Relaxed structures: SrAu5

In SrAu5, every Au atom was replaced by Cu, Zn or Ag. Each began in the structure of SrAu5, and the atoms and the lattice relaxed within its symmetry.

SrAu5 (F-43m), relaxed in mBEEF (VASP):
{"group": "F-43m", "cell": {"a": 7.84}, "sites": [["Au", "4c", 0.25, 0.25, 0.25], ["Au", "16e", 0.1243, 0.1243, 0.6243], ["Sr", "4a", 0, 0, 0]]}

SrAu5 (F-43m), relaxed in r2SCAN+SOC (our DFT code):
{"group": "F-43m", "cell": {"a": 7.868}, "sites": [["Au", "4c", 0.25, 0.25, 0.25], ["Au", "16e", 0.1244, 0.1244, 0.6244], ["Sr", "4a", 0, 0, 0]]}

SrAu5 (F-43m), relaxed in optB88-vdW (CP2K):
{"group": "F-43m", "cell": {"a": 7.957}, "sites": [["Au", "4c", 0.25, 0.25, 0.25], ["Au", "16e", 0.1245, 0.1245, 0.6245], ["Sr", "4a", 0, 0, 0]]}

SrCu5 (F-43m), relaxed in PBEsol (our DFT code):
{"group": "F-43m", "cell": {"a": 7.093}, "sites": [["Cu", "4c", 0.25, 0.25, 0.25], ["Cu", "16e", 0.1233, 0.1233, 0.6233], ["Sr", "4a", 0, 0, 0]]}

SrCu5 (F-43m), relaxed in mBEEF (VASP):
{"group": "F-43m", "cell": {"a": 7.191}, "sites": [["Cu", "4c", 0.25, 0.25, 0.25], ["Cu", "16e", 0.123, 0.123, 0.623], ["Sr", "4a", 0, 0, 0]]}

SrCu5 (F-43m), relaxed in r2SCAN+SOC (our DFT code):
{"group": "F-43m", "cell": {"a": 7.154}, "sites": [["Cu", "4c", 0.25, 0.25, 0.25], ["Cu", "16e", 0.1231, 0.1231, 0.6231], ["Sr", "4a", 0, 0, 0]]}

SrCu5 (F-43m), relaxed in HSE06 (our DFT code):
{"group": "F-43m", "cell": {"a": 7.29}, "sites": [["Cu", "4c", 0.25, 0.25, 0.25], ["Cu", "16e", 0.1232, 0.1232, 0.6232], ["Sr", "4a", 0, 0, 0]]}

SrCu5 (F-43m), relaxed in optB88-vdW (CP2K):
{"group": "F-43m", "cell": {"a": 7.281}, "sites": [["Cu", "4c", 0.25, 0.25, 0.25], ["Cu", "16e", 0.1235, 0.1235, 0.6235], ["Sr", "4a", 0, 0, 0]]}

SrZn5 (F-43m), unstable to distortion according to a learned potential, relaxed in r2SCAN (our DFT code):
{"group": "F-43m", "cell": {"a": 7.648}, "sites": [["Sr", "4a", 0, 0, 0], ["Zn", "4c", 0.25, 0.25, 0.25], ["Zn", "16e", 0.1245, 0.1245, 0.6245]]}

SrZn5 (F-43m), unstable to distortion according to a learned potential, relaxed in mBEEF (VASP):
{"group": "F-43m", "cell": {"a": 7.737}, "sites": [["Sr", "4a", 0, 0, 0], ["Zn", "4c", 0.25, 0.25, 0.25], ["Zn", "16e", 0.1249, 0.1249, 0.6249]]}

SrZn5 (F-43m), unstable to distortion according to a learned potential, relaxed in r2SCAN+SOC (our DFT code):
{"group": "F-43m", "cell": {"a": 7.648}, "sites": [["Sr", "4a", 0, 0, 0], ["Zn", "4c", 0.25, 0.25, 0.25], ["Zn", "16e", 0.1245, 0.1245, 0.6245]]}

SrAg5 (F-43m), relaxed in r2SCAN+SOC (our DFT code):
{"group": "F-43m", "cell": {"a": 7.937}, "sites": [["Ag", "4c", 0.25, 0.25, 0.25], ["Ag", "16e", 0.1242, 0.1242, 0.6242], ["Sr", "4a", 0, 0, 0]]}

SrCu5 (F-43m), held on the lattice of SrAu5, relaxed in r2SCAN (our DFT code):
{"group": "F-43m", "cell": {"a": 7.896}, "sites": [["Cu", "4c", 0.25, 0.25, 0.25], ["Cu", "16e", 0.1178, 0.1178, 0.6178], ["Sr", "4a", 0, 0, 0]]}

SrCu5 (F-43m), held on the lattice of SrAu5, relaxed in PBEsol (our DFT code):
{"group": "F-43m", "cell": {"a": 7.809}, "sites": [["Cu", "4c", 0.25, 0.25, 0.25], ["Cu", "16e", 0.1198, 0.1198, 0.6198], ["Sr", "4a", 0, 0, 0]]}

SrCu5 (F-43m), held on the lattice of SrAu5, relaxed in r2SCAN+SOC (our DFT code):
{"group": "F-43m", "cell": {"a": 7.868}, "sites": [["Cu", "4c", 0.25, 0.25, 0.25], ["Cu", "16e", 0.1184, 0.1184, 0.6184], ["Sr", "4a", 0, 0, 0]]}

SrCu5 (F-43m), held on the lattice of SrAu5, relaxed in HSE06 (our DFT code):
{"group": "F-43m", "cell": {"a": 7.912}, "sites": [["Cu", "4c", 0.25, 0.25, 0.25], ["Cu", "16e", 0.1208, 0.1208, 0.6208], ["Sr", "4a", 0, 0, 0]]}
